Relaxed point defects in Cs5Rb10SbAs9Cu15O40 (Cm)

Each is one defect in a periodic cell, named by the atoms that it adds and removes. Nearby atoms may have rearranged, and its site needn't be the most stable one. Unless it was free, the lattice is the bulk crystal's, which may come from another functional.

One O vacancy (As9Cs5Cu15O39Rb10Sb), loosely relaxed in r2SCAN:
79
Lattice="3.5599 0 -8.8791 -10.6811 0 -0.0011 -5.3405 15.4245 -0.0006" pbc="T T T"
Cu -4.455 7.724 -8.854
Cu 0.882 7.696 -8.853
Cu -4.463 4.613 -8.767
Cu -1.786 6.185 -8.836
Cu -7.141 9.247 -8.842
Cu -9.806 10.805 -8.775
O -4.547 1.635 -7.173
O -9.885 13.784 -7.175
O 0.89 1.401 -7.068
O -6.979 3.04 -7.079
O 0.777 4.783 -7.07
O -4.559 10.639 -7.076
O -1.634 12.379 -7.083
O -4.449 14.021 -7.068
O -6.87 15.418 -7.092
O -1.646 6.184 -7.01
O -9.901 7.579 -7.025
O -4.561 7.844 -7.026
O -6.987 9.244 -7.018
O -4.558 4.419 -6.93
O -9.895 11 -6.937
Rb -1.795 3.038 -6.802
Rb -7.133 12.383 -6.802
Rb -7.129 6.129 -6.716
Rb -1.788 9.294 -6.719
Rb -12.428 15.423 -6.719
As 0.079 -0.001 -6.473
As -5.37 2.967 -6.456
As -10.706 12.45 -6.459
As -0.022 6.172 -6.426
As -5.364 9.253 -6.434
O -5.434 2.763 -4.81
O -10.68 6.149 -4.772
O -5.345 9.278 -4.779
O -10.771 12.649 -4.812
O -5.245 15.422 -4.814
Cs -8.983 3.232 -4.413
Cs -3.55 6.184 -4.418
Cs -8.885 9.239 -4.419
Cs -3.64 12.192 -4.42
Cs -8.716 15.422 -4.434
O -1.78 3.104 -4.111
O -7.121 12.323 -4.114
O -7.132 6.094 -4.025
O -1.798 9.324 -4.029
Sb -12.421 15.422 -2.858
As -1.78 3.115 -2.454
As -7.119 12.308 -2.458
As -7.122 6.16 -2.37
As -12.467 9.261 -2.375
Rb 0.025 0.005 -2.111
Rb -5.342 3.085 -2.111
Rb -10.673 6.193 -2.08
Rb -5.331 9.229 -2.087
Rb -10.672 12.334 -2.109
O -5.397 0.003 -1.872
O -7.959 1.48 -1.946
O -10.847 3.158 -1.851
O -7.948 10.918 -1.855
O -5.504 12.266 -1.856
O -13.294 13.936 -1.947
O -2.555 1.702 -1.844
O -2.612 4.503 -1.85
O -5.499 6.17 -1.782
O -7.91 7.588 -1.803
O -2.571 7.833 -1.803
O -10.844 9.253 -1.789
O -7.891 13.721 -1.844
O -7.943 4.795 -1.712
O -13.288 10.626 -1.721
Cu -5.253 -0.001 -0.064
Cu -8.025 1.562 -0.137
Cu -13.367 13.855 -0.139
Cu -2.614 1.554 -0.017
Cu -10.678 3.091 -0.026
Cu -2.691 4.648 -0.02
Cu -8.023 10.77 -0.026
Cu -5.348 12.328 -0.029
Cu -7.96 13.859 -0.017

One O vacancy (As9Cs5Cu15O39Rb10Sb, charge +1, atomic moments summing to 1 μB), loosely relaxed in r2SCAN:
79
Lattice="3.5599 0 -8.8791 -10.6811 0 -0.0011 -5.3405 15.4245 -0.0006" pbc="T T T"
Cu -4.456 7.717 -8.854
Cu 0.882 7.702 -8.853
Cu -4.451 4.61 -8.751
Cu -1.782 6.188 -8.834
Cu -7.135 9.242 -8.84
Cu -9.794 10.807 -8.764
O -4.55 1.624 -7.175
O -9.881 13.794 -7.186
O 0.883 1.4 -7.075
O -6.977 3.026 -7.085
O 0.783 4.793 -7.072
O -4.553 10.632 -7.075
O -1.628 12.394 -7.085
O -4.455 14.02 -7.072
O -6.873 15.417 -7.099
O -1.643 6.187 -7.013
O -9.901 7.588 -7.029
O -4.561 7.837 -7.031
O -6.983 9.243 -7.02
O -4.556 4.404 -6.922
O -9.889 11.014 -6.935
Rb -1.781 3.058 -6.777
Rb -7.116 12.363 -6.774
Rb -7.13 6.137 -6.7
Rb -1.788 9.287 -6.702
Rb -12.444 15.422 -6.668
As -5.373 2.957 -6.45
As -10.702 12.462 -6.457
As -5.264 15.423 -6.474
As -0.019 6.18 -6.427
As -5.36 9.246 -6.433
O -5.445 2.729 -4.811
O -10.678 6.158 -4.775
O -5.342 9.266 -4.779
O -10.768 12.683 -4.816
O -5.244 15.423 -4.818
Cs -8.991 3.249 -4.416
Cs -3.541 6.2 -4.412
Cs -8.875 9.222 -4.413
Cs -3.65 12.169 -4.421
Cs -8.699 15.417 -4.426
O -1.776 3.099 -4.103
O -7.111 12.326 -4.104
O -7.137 6.067 -4.016
O -1.799 9.345 -4.021
Sb -12.413 15.413 -2.86
As -7.113 12.307 -2.45
As -1.779 3.114 -2.45
As -7.122 6.15 -2.364
As -12.464 9.265 -2.37
Rb 0.004 0.004 -2.13
Rb -5.326 3.108 -2.128
Rb -10.674 6.196 -2.091
Rb -5.331 9.22 -2.097
Rb -10.654 12.304 -2.13
O -7.94 1.468 -1.925
O -13.304 13.941 -1.939
O -10.739 15.396 -1.86
O -2.558 1.703 -1.838
O -10.845 3.143 -1.843
O -2.602 4.504 -1.841
O -5.499 6.166 -1.776
O -7.912 7.578 -1.798
O -2.572 7.839 -1.798
O -10.841 9.252 -1.782
O -7.935 10.916 -1.844
O -5.498 12.275 -1.843
O -7.888 13.719 -1.834
O -7.937 4.787 -1.691
O -13.28 10.631 -1.703
Cu -8.019 1.531 -0.127
Cu -13.368 13.872 -0.14
Cu -10.6 15.405 -0.06
Cu -2.617 1.557 -0.017
Cu -10.68 3.074 -0.025
Cu -2.684 4.659 -0.018
Cu -8.015 10.764 -0.02
Cu -5.349 12.346 -0.024
Cu -7.962 13.853 -0.013

One O vacancy (As9Cs5Cu15O39Rb10Sb, charge +2), loosely relaxed in r2SCAN:
79
Lattice="3.5599 0 -8.8791 -10.6811 0 -0.0011 -5.3405 15.4245 -0.0006" pbc="T T T"
Cu 0.871 1.518 -8.853
Cu -9.764 13.86 -8.87
Cu -4.461 1.753 -8.828
Cu 0.892 4.601 -8.816
Cu -1.761 6.288 -8.84
Cu 0.795 7.713 -8.849
Cu -7.447 9.198 -8.768
Cu -9.821 10.857 -8.83
Cu -1.722 12.149 -8.697
Cu -4.316 7.138 -8.388
O -4.565 4.605 -7.309
O -4.48 14.002 -7.161
O -6.995 3.212 -7.121
As -5.296 9.248 -7.144
O -6.919 15.389 -7.08
Rb -7.063 0.078 -6.95
O 0.821 1.374 -7.024
O -4.563 1.849 -6.986
O 0.74 4.775 -7
O -1.664 6.215 -7.022
O -9.909 7.579 -7.028
O -7.035 9.207 -6.975
O -9.869 10.974 -7.003
O -9.715 13.764 -7.043
O -12.199 12.492 -6.916
Rb -1.783 3.045 -6.77
Rb -1.81 9.347 -6.704
O -4.675 7.693 -6.628
As -5.384 3.293 -6.518
Rb -7.248 6.157 -6.456
As -5.301 15.358 -6.483
As -0.047 6.189 -6.408
Rb -7.019 12.317 -6.447
As -10.565 12.428 -6.37
O -4.646 10.438 -6.178
O -5.416 3.581 -4.889
O -10.723 6.21 -4.756
O -5.315 15.227 -4.831
O -10.482 12.441 -4.717
Cs -3.534 0.043 -4.475
Cs -8.959 3.01 -4.497
Cs -3.394 12.566 -4.46
Cs -3.377 5.997 -4.382
Cs -9.192 9.322 -4.442
O -7.099 0.192 -4.315
O -1.891 3.083 -4.069
O -1.935 9.277 -4.026
O -7.109 7.02 -3.897
O -7.015 11.548 -3.828
Rb -5.114 9.283 -3.412
Sb -7.1 0.116 -2.478
As -1.792 3.058 -2.417
As -7.089 6.412 -2.363
As -12.568 9.261 -2.372
Rb -5.285 3.212 -2.209
As -7.146 11.892 -2.206
O -7.851 4.893 -2.092
Rb -10.72 6.14 -2.077
Rb -5.436 15.354 -2.149
Rb -10.693 12.357 -2.026
O -10.834 3.045 -1.883
O -7.677 13.505 -1.889
O -5.302 0.001 -1.84
O -7.9 1.696 -1.757
O -2.589 1.662 -1.794
O -2.56 4.461 -1.758
O -5.482 6.347 -1.777
O -2.745 7.888 -1.787
O -13.255 10.714 -1.768
O -13.407 14.028 -1.805
O -10.962 9.15 -1.727
O -8.332 10.884 -1.477
O -5.591 11.627 -1.523
O -8.029 7.482 -1.338
Cu -8.437 9.28 -0.54
Cu -8.039 4.6 -0.256
Cu -10.674 3.131 -0.061
Cu -7.891 13.834 -0.093
Cu -10.555 15.42 -0.028
